Relaxed point defects in LuTiTaO6 (P21/c)

Each is one defect in a periodic cell, named by the atoms that it adds and removes. Nearby atoms may have rearranged, and its site needn't be the most stable one. Unless it was free, the lattice is the bulk crystal's, which may come from another functional.

One O vacancy (Lu8O47Ta8Ti8, net moment 2 μB), relaxed in r2SCAN:
71
Lattice="7.3434 -5.1094 0.0121 7.3434 5.1094 0.0121 14.6665 0 11.0251" pbc="T T T"
O 7.035 3.806 0.247
O 4.025 -1.252 0.295
O 11.387 -1.254 0.291
Lu 9.095 -2.322 0.416
O 7.052 -1.294 0.381
Lu 9.062 2.729 0.52
O 5.479 0.943 1.275
O 12.868 0.965 1.323
O 9.21 -0.367 1.593
Ti 14.557 0.065 1.566
Ta 3.697 0.197 1.56
Ti 7.258 0.176 1.602
Ta 11.068 0.195 1.575
O 9.175 4.739 1.602
O 10.349 -3.13 2.283
O 7.821 1.948 2.325
O 10.479 1.981 2.28
O 6.845 -0.615 3.19
O 11.531 -0.575 3.25
O 14.204 -0.592 3.263
O 11.519 4.547 3.253
O 12.795 -2.895 3.919
Ti 14.727 -2.369 3.93
O 12.809 2.181 3.939
Ta 10.894 -2.34 3.951
Ta 10.93 2.757 3.961
Ti 14.624 2.887 4.235
O 9.164 -1.581 4.276
O 16.51 -1.62 4.28
Lu 12.971 0.195 5.019
Lu 20.265 0.268 5.02
O 14.976 -3.797 5.214
O 10.64 1.308 5.246
O 14.99 1.309 5.291
O 17.987 1.31 5.253
O 11.362 -1.326 5.788
O 14.353 -1.335 5.848
O 18.71 -1.324 5.802
O 14.338 3.804 5.873
Lu 16.38 -0.238 6.049
Lu 9.055 -0.198 6.051
O 12.824 1.58 6.791
O 20.176 1.587 6.797
Ta 18.423 -2.773 7.082
Ti 14.606 -2.745 7.107
O 16.528 -2.236 7.109
Ta 18.404 2.345 7.082
O 16.54 2.892 7.119
Ti 14.635 2.293 7.181
O 17.826 -4.564 7.796
O 17.831 0.541 7.795
O 15.189 0.574 7.882
O 22.506 0.579 7.855
O 21.515 3.134 8.709
O 18.877 -2.021 8.774
O 21.537 -1.982 8.781
O 18.874 3.102 8.769
Ti 22.085 -0.209 9.429
O 20.172 -4.769 9.465
Ti 14.753 -0.231 9.48
Ta 18.282 -0.242 9.465
Ta 25.66 -0.212 9.478
O 20.167 0.3 9.457
O 16.526 -0.994 9.773
O 23.87 -0.957 9.764
Lu 20.296 2.286 10.504
Lu 20.316 -2.78 10.55
O 17.986 1.223 10.74
O 22.328 1.187 10.736
O 22.341 -3.898 10.773
O 25.341 1.224 10.774
